Relaxed structures: Fm-3m ZrO2(110) on R-3c AlF3(01-12)

4 cells of ZrO2(110) on 3 of AlF3(01-12), with [001] along [01-1-1]; the film is strained by +0.1% and −1.7% in the plane and +0.4% along its normal. The learned potential PET-MAD placed the film on the substrate, for up to three pairs of terminations. DFT then relaxed up to 6 Å on each side of the interface, with the rest of the substrate held and the rest of the film rigid, and the same atoms of each slab alone.

The strained slab of Fm-3m ZrO2(110) alone (88 O and 44 Zr atoms), relaxed in r2SCAN+rVV10:
132
Lattice="0 4.9969 0 -14.3854 0 0 0 0 32" pbc="T T F"
O -10.9 1.147 6.943
O -7.303 1.147 6.942
O -3.707 1.147 6.941
O -0.111 1.147 6.942
O -10.899 3.567 6.968
O -7.304 3.567 6.968
O -3.707 3.567 6.967
O -0.11 3.567 6.968
Zr -12.697 2.288 7.208
Zr -9.101 2.289 7.208
Zr -5.505 2.287 7.208
Zr -1.909 2.287 7.208
Zr -10.9 4.803 8.606
Zr -7.303 4.802 8.606
Zr -3.707 4.802 8.604
Zr -0.111 4.802 8.605
O -12.698 0.995 8.795
O -9.101 0.996 8.795
O -5.504 0.995 8.795
O -1.909 0.995 8.795
O -12.697 3.507 8.796
O -9.102 3.508 8.797
O -5.505 3.507 8.796
O -1.909 3.507 8.796
O -10.899 1.329 10.636
O -7.303 1.33 10.637
O -3.707 1.33 10.637
O -0.111 1.33 10.637
O -10.9 3.827 10.583
O -7.303 3.828 10.583
O -3.707 3.829 10.582
O -0.111 3.828 10.583
Zr -12.697 2.416 10.678
Zr -9.101 2.416 10.678
Zr -5.504 2.416 10.678
Zr -1.908 2.416 10.678
O -12.698 1.15 12.412
O -9.101 1.15 12.412
O -5.505 1.15 12.412
O -1.909 1.15 12.412
O -12.698 3.646 12.412
O -9.102 3.646 12.412
O -5.505 3.646 12.412
O -1.909 3.646 12.412
Zr -10.9 4.896 12.412
Zr -7.303 4.896 12.412
Zr -3.707 4.896 12.412
Zr -0.111 4.896 12.412
O -10.9 1.148 14.216
O -7.303 1.148 14.216
O -3.707 1.148 14.216
O -0.111 1.148 14.216
Zr -12.698 2.398 14.216
Zr -9.102 2.398 14.216
Zr -5.505 2.398 14.216
Zr -1.909 2.398 14.216
O -10.9 3.648 14.216
O -7.303 3.648 14.216
O -3.707 3.648 14.216
O -0.111 3.648 14.216
O -12.698 1.15 16.02
O -9.101 1.15 16.02
O -5.505 1.15 16.02
O -1.909 1.15 16.02
O -12.698 3.646 16.02
O -9.102 3.646 16.02
O -5.505 3.646 16.02
O -1.909 3.646 16.02
Zr -10.9 4.896 16.02
Zr -7.303 4.896 16.02
Zr -3.707 4.896 16.02
Zr -0.111 4.896 16.02
O -10.9 1.148 17.824
O -7.303 1.148 17.824
O -3.707 1.148 17.824
O -0.111 1.148 17.824
Zr -12.698 2.398 17.825
Zr -9.102 2.398 17.825
Zr -5.505 2.398 17.825
Zr -1.909 2.398 17.825
O -10.9 3.648 17.824
O -7.303 3.648 17.824
O -3.707 3.648 17.824
O -0.111 3.648 17.824
O -12.698 1.15 19.628
O -9.101 1.15 19.628
O -5.505 1.15 19.628
O -1.909 1.15 19.628
O -12.698 3.646 19.628
O -9.102 3.646 19.628
O -5.505 3.646 19.628
O -1.909 3.646 19.628
Zr -10.9 4.896 19.628
Zr -7.303 4.896 19.628
Zr -3.707 4.896 19.628
Zr -0.111 4.896 19.628
O -10.9 1.155 21.423
O -7.303 1.155 21.423
O -3.707 1.155 21.423
O -0.111 1.155 21.423
Zr -12.698 2.397 21.353
Zr -9.102 2.397 21.353
Zr -5.505 2.397 21.353
Zr -1.909 2.397 21.353
O -10.899 3.65 21.423
O -7.303 3.65 21.423
O -3.707 3.65 21.423
O -0.11 3.65 21.423
O -12.697 1.137 23.221
O -9.1 1.137 23.221
O -5.504 1.137 23.221
O -1.908 1.137 23.221
O -12.697 3.648 23.221
O -9.101 3.648 23.221
O -5.505 3.648 23.221
O -1.908 3.648 23.221
Zr -10.898 4.895 23.393
Zr -7.302 4.895 23.393
Zr -3.706 4.895 23.393
Zr -0.109 4.895 23.393
Zr -12.697 2.396 24.808
Zr -9.101 2.396 24.808
Zr -5.505 2.396 24.808
Zr -1.908 2.396 24.808
O -10.901 1.191 25.065
O -7.304 1.191 25.065
O -3.708 1.191 25.065
O -0.112 1.191 25.065
O -10.9 3.611 25.065
O -7.303 3.611 25.065
O -3.707 3.611 25.065
O -0.111 3.611 25.065
